Relaxed structures from a DFT study of these cases:
- tetrakis(dimethylamido)hafnium adsorbed on a full inhibitor layer of butanoic acid (bound by nPrCOOH + OH* → C4H7O2* + H2O; 3.4 per nm²) on amorphous SiO2 with 4.1 OH per nm²
- the reaction O-H* + Hf(NMe2)4 → O-Hf(NMe2)3* + HNMe2 (Hf(NMe2)4 = tetrakis(dimethylamido)hafnium) at a full inhibitor layer of butanoic acid (bound by nPrCOOH + OH* → C4H7O2* + H2O; 3.4 per nm²) on amorphous SiO2 with 4.1 OH per nm²
- the reaction [C4H7O2]* + Hf(NMe2)4 → NMe2* + [C4H7O2]Hf(NMe2)3 (Hf(NMe2)4 = tetrakis(dimethylamido)hafnium) at a full inhibitor layer of butanoic acid (bound by nPrCOOH + OH* → C4H7O2* + H2O; 3.4 per nm²) on amorphous SiO2 with 4.1 OH per nm²
- tetrakis(dimethylamido)hafnium adsorbed on a full inhibitor layer of butanoic acid (bound by nPrCOOH + OH* → C4H7O2* + H2O; 3.4 per nm²), less one molecule per cell, on amorphous SiO2 with 4.1 OH per nm²
- the reaction O-H* + Hf(NMe2)4 → O-Hf(NMe2)3* + HNMe2 (Hf(NMe2)4 = tetrakis(dimethylamido)hafnium) at a full inhibitor layer of butanoic acid (bound by nPrCOOH + OH* → C4H7O2* + H2O; 3.4 per nm²), less one molecule per cell, on amorphous SiO2 with 4.1 OH per nm²
- the reaction [C4H7O2]* + Hf(NMe2)4 → NMe2* + [C4H7O2]Hf(NMe2)3 (Hf(NMe2)4 = tetrakis(dimethylamido)hafnium) at a full inhibitor layer of butanoic acid (bound by nPrCOOH + OH* → C4H7O2* + H2O; 3.4 per nm²), less one molecule per cell, on amorphous SiO2 with 4.1 OH per nm²

They can include metastable forms and reference structures, such as a clean host or a free molecule. Learned potentials proposed many of the starting structures, and made any amorphous part.

A slab (C22H53HfN3O64Si29), relaxed in r2SCAN+rVV10 with the first 34 atoms held:
172
Lattice="12.0481 0 0 -0.1842 12.0409 0 0 0 30" pbc="T T F"
H 6.495 8.504 6
H 1.397 2.37 6.221
H 5.891 4.253 6.189
H 11.44 11.547 6.235
O 0.269 11.591 6.618
O 0.771 2.226 6.933
O 8.161 3.645 7.092
H 10.633 4.226 7.212
Si 6.606 3.958 7.436
Si 6.571 8.685 7.449
Si 0.771 0.764 7.654
O 7.192 10.182 7.744
H 2.94 4.14 7.884
Si 9.444 3.98 8.027
O 5.941 2.668 8.148
O 7.549 7.546 8.092
O 5.076 8.57 8.086
O 2.237 0.405 8.21
O 6.488 5.182 8.481
O 9.145 0.083 8.704
O 11.695 0.874 8.784
O 9.067 5.368 8.81
O 3.884 10.753 8.875
O 9.703 2.679 8.951
Si 7.654 6.183 8.968
Si 7.948 10.878 9.001
Si 3.326 0.06 9.346
Si 10.2 1.178 9.301
Si 4.285 9.267 9.312
O 8.806 9.659 9.647
O 2.968 8.441 9.835
O 6.863 11.426 10.101
O 5.329 9.28 10.562
O 2.308 11.819 10.685
Si 3.008 4.291 9.329
O 3.031 5.888 9.447
O 4.476 1.158 9.657
Si 5.36 2.512 9.662
O 4.37 3.734 9.994
O 1.787 3.609 10.151
O 7.308 6.434 10.527
Si 2.861 7.016 10.556
O 6.535 2.63 10.783
O 10.33 1.093 10.907
O 1.409 6.794 11.242
Si 9.195 9.469 11.216
O 10.679 9.99 11.497
O 11.721 3.258 11.57
O 4.135 7.022 11.575
Si 1.288 3.31 11.668
O 8.999 7.954 11.725
Si 7.109 11.478 11.712
O 9.036 3.174 11.788
Si 10.442 2.35 11.937
Si 4.964 8.396 11.91
Si 7.594 2.443 11.995
Si 7.657 7.077 11.959
Si 1.986 0.291 12.132
O 7.924 0.865 12.064
O 8.178 10.353 12.094
O 1.962 1.926 12.208
O 0.298 11.814 12.302
O 6.397 7.957 12.514
O 1.673 4.587 12.63
Si 1.158 6.131 12.699
O 5.877 11.268 12.749
Si 11.407 10.619 12.797
O 3.967 9.236 12.861
O 7.966 5.968 13.095
O 11.671 6.206 13.24
O 2.737 11.597 13.231
O 10.69 1.826 13.439
O 0.223 9.371 13.365
O 7.067 2.814 13.481
O 1.928 7.175 13.697
Si 3.334 10.273 13.939
O 10.338 11.253 13.858
Si 1.141 8.468 14.342
Si 5.885 11.337 14.389
Si 10.198 0.693 14.473
H 4.511 3.753 14.732
Si 8.362 6.108 14.66
O 8.662 1.036 14.821
Si 7.291 1.915 14.842
H 2.88 3.071 14.821
Si 11.243 6.543 14.781
O 9.703 7.013 14.818
O 6.104 0.814 14.888
H 4.385 7.225 14.915
O 2.279 9.468 14.882
O 7.194 10.487 14.925
O 4.518 10.703 14.928
H 3.132 4.81 15.067
O 0.974 0.55 15.258
C 3.556 3.812 15.27
O 7.138 7.037 15.335
O 8.701 4.756 15.409
O 0.101 7.766 15.384
O 11.55 5.16 15.587
H 8.035 4.082 15.721
H 9.225 9.292 15.679
C 6.049 6.528 15.916
C 4.848 7.412 15.895
H 5.168 8.455 15.895
O 10.906 0.762 15.961
O 7.145 2.877 16.103
C 0.19 0.655 16.173
C 7.36 10.118 16.229
O 6.065 5.4 16.383
C 8.777 9.766 16.553
N 3.733 3.577 16.689
H 0.005 10.003 16.717
H 9.304 10.723 16.677
C 11.292 4.709 16.846
H 2.934 7.664 16.8
H 1.747 2.921 16.907
H 3.703 0.917 17.029
H 3.624 6.055 17.02
C 3.859 7.122 17.017
O 6.441 10.103 17.008
O 11.332 3.534 17.072
Hf 5.61 3.353 17.404
C 2.476 3.579 17.392
H 2.017 4.584 17.42
H 4.597 11.655 17.546
C 0.535 0.651 17.63
H 10.008 6.18 17.617
H 1.5 10.203 17.628
H 1.618 0.722 17.709
H 11.701 6.605 17.711
H 8.349 7.991 17.682
C 0.412 10.156 17.72
H 9.984 8.602 17.849
C 8.936 8.909 17.806
C 4.301 0.548 17.864
C 11 5.776 17.86
H 0.081 1.536 18.078
N 5.277 1.54 18.272
H 7.944 4.949 18.317
H 0.157 9.276 18.313
C -0.143 11.429 18.341
H 10.813 11.412 18.33
H 2.609 3.243 18.425
C 4.399 7.543 18.378
H 4.648 8.606 18.388
H 5.301 6.977 18.625
H 3.623 0.296 18.699
H 6.65 0.105 19.004
N 6.109 4.316 19.128
C 8.547 9.587 19.116
C 7.36 5.027 19.242
H 3.668 7.35 19.166
H 7.474 9.757 19.169
H 9.043 10.555 19.222
C 6.116 1.009 19.331
C 11.037 5.273 19.294
H 10.376 4.408 19.382
H 7.216 6.103 19.446
H 0.157 11.5 19.39
H -0.004 4.909 19.515
H 6.857 1.747 19.647
H 8.843 8.973 19.969
H 7.981 4.627 20.059
H 9.614 6.7 20.086
H 5.52 0.73 20.215
H 11.293 7.227 20.207
H 4.454 3.719 20.261
C 10.633 6.358 20.28
C 5.372 4.302 20.37
H 5.094 5.317 20.692
H 5.959 3.85 21.184
H 10.673 5.996 21.308

A slab (C24H60HfN4O64Si29), relaxed in r2SCAN+rVV10 with the first 34 atoms held:
182
Lattice="12.0481 0 0 -0.1842 12.0409 0 0 0 30" pbc="T T F"
H 6.495 8.504 6
H 1.397 2.37 6.221
H 5.891 4.253 6.189
H 11.44 11.547 6.235
O 0.269 11.591 6.618
O 0.771 2.226 6.933
O 8.161 3.645 7.092
H 10.633 4.226 7.212
Si 6.606 3.958 7.436
Si 6.571 8.685 7.449
Si 0.771 0.764 7.654
O 7.192 10.182 7.744
H 2.94 4.14 7.884
Si 9.444 3.98 8.027
O 5.941 2.668 8.148
O 7.549 7.546 8.092
O 5.076 8.57 8.086
O 2.237 0.405 8.21
O 6.488 5.182 8.481
O 9.145 0.083 8.704
O 11.695 0.874 8.784
O 9.067 5.368 8.81
O 3.884 10.753 8.875
O 9.703 2.679 8.951
Si 7.654 6.183 8.968
Si 7.948 10.878 9.001
Si 3.326 0.06 9.346
Si 10.2 1.178 9.301
Si 4.285 9.267 9.312
O 8.806 9.659 9.647
O 2.968 8.441 9.835
O 6.863 11.426 10.101
O 5.329 9.28 10.562
O 2.308 11.819 10.685
Si 3.02 4.313 9.331
O 3.049 5.905 9.479
O 4.472 1.159 9.661
Si 5.358 2.51 9.658
O 4.376 3.735 9.994
O 1.791 3.653 10.157
O 7.362 6.417 10.552
Si 2.844 7.033 10.587
O 6.542 2.609 10.774
O 10.356 1.115 10.901
Si 9.208 9.435 11.198
O 1.383 6.809 11.258
O 10.705 9.991 11.363
O 11.708 3.316 11.529
O 4.098 7.058 11.628
Si 1.276 3.366 11.666
O 9.037 7.937 11.74
Si 7.143 11.455 11.716
O 9.031 3.182 11.843
Si 10.463 2.375 11.912
Si 4.981 8.409 11.917
O 8.017 0.835 11.978
Si 7.603 2.386 11.968
Si 7.701 7.036 12.027
Si 2.002 0.345 12.111
O 8.195 10.316 12.088
O 1.952 1.975 12.194
O 0.313 11.869 12.279
O 6.411 7.953 12.491
Si 11.444 10.609 12.648
O 1.618 4.623 12.66
Si 1.095 6.169 12.726
O 4 9.331 12.828
O 5.964 11.33 12.832
O 8.022 6 13.203
O 0.312 9.39 13.173
O 2.746 11.696 13.249
O 11.612 6.264 13.286
O 10.762 1.845 13.402
O 7.05 2.642 13.466
O 1.886 7.208 13.716
O 10.347 11.209 13.685
H 9.003 4.193 13.762
Si 3.356 10.346 13.913
Si 1.129 8.551 14.28
Si 10.32 0.63 14.361
H 4.139 7.248 14.417
Si 5.959 11.291 14.479
H 4.33 3.787 14.627
O 9.023 4.421 14.702
O 8.787 0.913 14.758
Si 7.417 1.795 14.821
H 3.923 2.068 14.797
O 2.255 9.566 14.824
Si 8.342 5.958 14.925
Si 11.245 6.631 14.85
O 4.519 10.759 14.942
O 7.2 10.352 14.988
O 6.26 0.727 15.107
O 9.687 6.925 15.063
O 7.007 7.1 15.094
C 3.883 3.052 15.292
C 5.847 6.575 15.327
C 4.675 7.486 15.343
O 0.02 7.979 15.318
H 5.03 8.511 15.288
H 2.821 3.304 15.423
O 5.717 5.346 15.484
O 11.352 0.509 15.636
H 8.273 3.527 15.602
O 11.854 5.362 15.687
H 9.266 9.041 15.796
H 9.519 10.735 15.917
O 7.57 2.892 15.994
H 2.697 7.434 16.157
C 7.558 10.141 16.306
C 9.031 9.905 16.425
C 3.714 7.29 16.522
N 4.567 3.007 16.573
C 11.415 1.305 16.739
N 8.062 5.534 16.785
H 3.96 1.006 16.907
O 10.692 2.255 16.872
H 9.708 4.155 16.871
C 0.458 5.154 16.863
H 3.772 6.254 16.858
O 1.043 4.12 17.029
H 1.364 0.898 17.209
H 8.38 7.592 17.219
O 6.747 10.152 17.191
Hf 6.144 4.05 17.332
H 3.973 9.294 17.297
C 3.951 1.989 17.406
C 9.257 4.952 17.446
H 6.725 7.061 17.528
H 2.906 2.253 17.617
H 10.005 5.733 17.604
C 7.77 6.762 17.57
C 0.392 0.81 17.707
H 11.662 6.97 17.671
C 3.981 8.264 17.659
H 10.693 9.583 17.684
H 1.35 6.811 17.795
C 9.621 9.766 17.825
H 0.046 11.774 17.83
H 8.598 2.009 17.851
C 0.41 6.255 17.892
H 4.954 8.091 18.121
H 3.181 4.647 18.2
H 9.642 11.908 18.213
H 9.227 8.882 18.329
H 4.472 1.881 18.357
H 8.979 4.552 18.425
H 3.225 8.175 18.442
H 7.483 0.79 18.496
H 8.013 6.588 18.617
C 7.916 1.787 18.666
C 9.411 10.973 18.726
N 6.874 2.787 18.803
N 5.147 5.122 18.788
H 0.643 2.584 18.865
C 0.383 1.538 19.039
C 3.723 5.08 19.041
H 8.376 11.034 19.055
H 3.312 6.081 19.244
C 0.286 5.719 19.315
H 11.415 1.532 19.443
H 11.417 5.13 19.403
H 1.111 5.033 19.508
H 2.371 0.907 19.643
H 8.517 1.716 19.587
H 10.047 10.914 19.612
H 3.496 4.469 19.933
H 6.888 5.45 19.934
C 5.825 5.701 19.934
C 1.349 0.905 20.031
H 5.731 6.798 19.971
H 5.873 1.483 20.132
C 6.202 2.533 20.067
H 5.325 3.163 20.191
H 11.499 7.539 20.156
H 0.893 11.907 20.24
C 0.285 6.853 20.329
H 1.208 7.435 20.266
H 6.875 2.699 20.922
H 5.409 5.313 20.875
H 1.352 1.446 20.978
H 0.197 6.475 21.348

A slab (C14H35NO62Si29), relaxed in r2SCAN+rVV10 with the first 34 atoms held:
141
Lattice="12.0481 0 0 -0.1842 12.0409 0 0 0 30" pbc="T T F"
H 6.495 8.504 6
H 1.397 2.37 6.221
H 5.891 4.253 6.189
H 11.44 11.547 6.235
O 0.269 11.591 6.618
O 0.771 2.226 6.933
O 8.161 3.645 7.092
H 10.633 4.226 7.212
Si 6.606 3.958 7.436
Si 6.571 8.685 7.449
Si 0.771 0.764 7.654
O 7.192 10.182 7.744
H 2.94 4.14 7.884
Si 9.444 3.98 8.027
O 5.941 2.668 8.148
O 7.549 7.546 8.092
O 5.076 8.57 8.086
O 2.237 0.405 8.21
O 6.488 5.182 8.481
O 9.145 0.083 8.704
O 11.695 0.874 8.784
O 9.067 5.368 8.81
O 3.884 10.753 8.875
O 9.703 2.679 8.951
Si 7.654 6.183 8.968
Si 7.948 10.878 9.001
Si 3.326 0.06 9.346
Si 10.2 1.178 9.301
Si 4.285 9.267 9.312
O 8.806 9.659 9.647
O 2.968 8.441 9.835
O 6.863 11.426 10.101
O 5.329 9.28 10.562
O 2.308 11.819 10.685
Si 3.015 4.298 9.331
O 3.015 5.893 9.472
O 4.472 1.164 9.663
Si 5.363 2.516 9.664
O 4.382 3.746 9.99
O 1.804 3.594 10.15
O 7.318 6.463 10.52
Si 2.853 7.025 10.581
O 6.546 2.643 10.782
O 10.336 1.077 10.901
Si 9.191 9.486 11.219
O 1.409 6.797 11.286
O 11.74 3.251 11.549
O 10.672 10.029 11.489
O 4.133 7.039 11.591
Si 1.31 3.311 11.669
O 9.021 7.974 11.731
Si 7.095 11.486 11.714
O 9.063 3.165 11.822
Si 10.477 2.328 11.916
Si 4.979 8.402 11.925
O 7.943 0.869 12.034
Si 7.596 2.436 11.997
Si 7.682 7.088 11.963
Si 2 0.291 12.131
O 8.164 10.361 12.097
O 1.974 1.924 12.215
O 0.308 11.832 12.333
O 6.415 7.958 12.518
O 1.692 4.577 12.636
Si 1.163 6.117 12.743
O 5.852 11.336 12.743
Si 11.43 10.605 12.79
O 4.001 9.255 12.887
O 8.024 5.952 13.034
O 11.684 6.14 13.318
O 0.266 9.357 13.308
O 2.72 11.6 13.256
O 10.738 1.801 13.41
O 7.099 2.816 13.489
H 9.279 3.884 13.617
O 1.923 7.166 13.741
O 10.401 11.23 13.896
Si 3.348 10.278 13.964
H 5.765 5.547 14.141
Si 1.136 8.472 14.351
Si 5.872 11.411 14.393
Si 10.245 0.683 14.459
O 9.318 4.258 14.505
Si 8.529 5.689 14.56
O 8.695 0.961 14.756
O 6.128 0.889 14.882
Si 7.371 1.921 14.854
Si 11.311 6.466 14.885
O 2.27 9.483 14.891
O 7.129 10.454 14.856
O 9.731 6.71 15.041
O 4.508 10.774 14.951
C 5.858 5.629 15.223
O 0.05 7.826 15.377
N 7.233 5.923 15.606
H 5.195 6.434 15.563
H 9.323 9.453 15.617
H 5.517 4.69 15.672
O 11.922 5.216 15.747
O 11.152 0.798 15.828
H 8.053 8.359 16.054
O 7.402 2.811 16.183
C 7.497 10.357 16.167
C 8.531 9.297 16.357
H 8.299 2.87 16.553
C 10.993 1.621 16.896
O 10.088 2.416 16.984
C 7.405 5.982 17.048
O 6.997 11.039 17.023
C 0.222 5.081 17.058
H 8.439 6.223 17.301
O 1.091 4.315 17.365
H 10.857 10.404 17.393
H 0.912 1.924 17.497
H 7.137 5.031 17.522
H 6.768 6.767 17.473
H 11.284 6.89 17.608
C 9.082 9.227 17.771
C 0.024 1.43 17.911
H 9.617 8.281 17.884
H 0.266 0.366 17.967
C 11.46 5.894 18.027
H 9.483 11.339 18.009
H 10.477 5.407 18.079
C 10.014 10.388 18.09
H 8.25 9.207 18.48
H 11.375 3.036 19.132
H 10.413 10.315 19.103
C 11.731 2.014 19.272
H 1.015 6.473 19.323
C 0.033 6.001 19.412
H 10.896 1.454 19.705
H 1.694 2.603 19.796
H 0.213 4.999 19.804
H 11.032 7.812 19.992
C 0.882 2 20.207
H 1.26 0.985 20.353
C 11.195 6.796 20.36
H 10.215 6.325 20.471
H 0.623 2.401 21.188
H 11.643 6.87 21.351

A molecule (C10H25HfN3O2), relaxed in r2SCAN+rVV10:
41
C10H25HfN3O2
C -0.064 4.313 0.698
C -1.047 4.138 -0.451
C -0.501 3.224 -1.545
C -0.285 1.815 -1.079
O -1.102 1.274 -0.262
O 0.696 1.128 -1.496
H -0.466 4.974 1.467
H 0.159 3.354 1.171
H 0.878 4.741 0.348
H -1.28 5.11 -0.894
H -1.986 3.722 -0.079
H -1.21 3.166 -2.379
H 0.441 3.594 -1.953
Hf 0.073 -0.62 -0.189
C -0.944 -2.004 -2.492
N 0.192 -2.053 -1.595
C 1.147 -3.075 -1.946
H -1.511 -2.947 -2.493
H -1.65 -1.216 -2.186
H -0.647 -1.786 -3.528
H 0.694 -4.077 -1.918
H 1.984 -3.064 -1.248
H 1.544 -2.927 -2.961
C 1.9 -1.062 2.336
N 1.734 -0.664 0.954
C 2.997 -0.262 0.356
H 2.302 -0.241 2.946
H 2.601 -1.905 2.428
H 0.943 -1.369 2.758
H 3.437 0.598 0.881
H 3.731 -1.08 0.39
H 2.861 0.026 -0.689
C -1.893 -0.564 2.126
N -1.324 -1.385 1.077
C -1.937 -2.696 1.051
H -2.975 -0.417 1.99
H -1.748 -1.023 3.116
H -1.431 0.426 2.145
H -1.507 -3.303 0.253
H -1.784 -3.229 2.002
H -3.024 -2.634 0.891

A molecule (C10H25HfN3O2), relaxed in r2SCAN+rVV10:
41
C10H25HfN3O2
C 0.632 1.202 -3.818
C 1.527 2.25 -3.17
C 0.856 2.933 -1.969
C 0.505 1.915 -0.932
O 1.417 1.242 -0.354
O -0.707 1.652 -0.646
H 1.119 0.754 -4.685
H 0.392 0.397 -3.12
H -0.312 1.641 -4.15
H 1.793 3.021 -3.897
H 2.459 1.791 -2.833
H 1.545 3.653 -1.521
H -0.054 3.452 -2.272
Hf -0.114 -0.067 0.615
C -2.313 -1.248 -1.141
N -0.991 -1.456 -0.585
C -0.473 -2.762 -0.935
H -3.041 -1.977 -0.756
H -2.684 -0.247 -0.909
H -2.302 -1.341 -2.237
H -1.112 -3.571 -0.55
H 0.531 -2.899 -0.53
H -0.416 -2.888 -2.026
C 2.905 -0.86 1.446
N 1.472 -1.011 1.434
C 1.024 -2.155 2.207
H 3.406 -1.749 1.036
H 3.287 -0.718 2.467
H 3.195 0.003 0.848
H 1.436 -3.099 1.82
H 1.307 -2.074 3.266
H -0.072 -2.246 2.175
C -0.921 0.411 3.61
N -1.26 0.488 2.205
C -2.608 0.987 2.018
H -1.001 1.396 4.094
H -1.591 -0.271 4.155
H 0.103 0.058 3.741
H -2.846 1.089 0.956
H -3.358 0.322 2.47
H -2.733 1.98 2.473

A molecule (C10H25HfN3O2), relaxed in r2SCAN+rVV10:
41
C10H25HfN3O2
C 3.335 2.683 -0.904
C 2.193 3.659 -0.657
C 0.9 3.218 -1.336
C 0.356 1.933 -0.787
O 0.481 1.644 0.441
O -0.257 1.112 -1.546
H 4.253 3.016 -0.419
H 3.094 1.693 -0.511
H 3.54 2.58 -1.973
H 2.461 4.651 -1.029
H 2.012 3.757 0.416
H 0.116 3.969 -1.19
H 1.025 3.1 -2.414
Hf -0.519 -0.364 0.107
C -1.086 -1.727 -2.551
N -1.529 -1.573 -1.179
C -2.755 -2.306 -0.943
H -1.835 -1.357 -3.267
H -0.162 -1.173 -2.731
H -0.898 -2.784 -2.793
H -3.565 -1.969 -1.609
H -3.084 -2.177 0.089
H -2.619 -3.383 -1.124
C 1.476 -2.798 0.096
N 1.078 -1.498 0.59
C 1.999 -1 1.598
H 1.52 -3.538 0.909
H 2.473 -2.766 -0.365
H 0.763 -3.154 -0.648
H 1.686 -0.02 1.967
H 2.056 -1.683 2.458
H 3.018 -0.892 1.197
C -1.815 -0.837 3
N -1.777 -0.276 1.673
C -2.883 0.621 1.403
H -0.958 -1.494 3.155
H -1.794 -0.056 3.773
H -2.728 -1.429 3.162
H -2.815 1.028 0.382
H -3.855 0.111 1.471
H -2.9 1.478 2.09
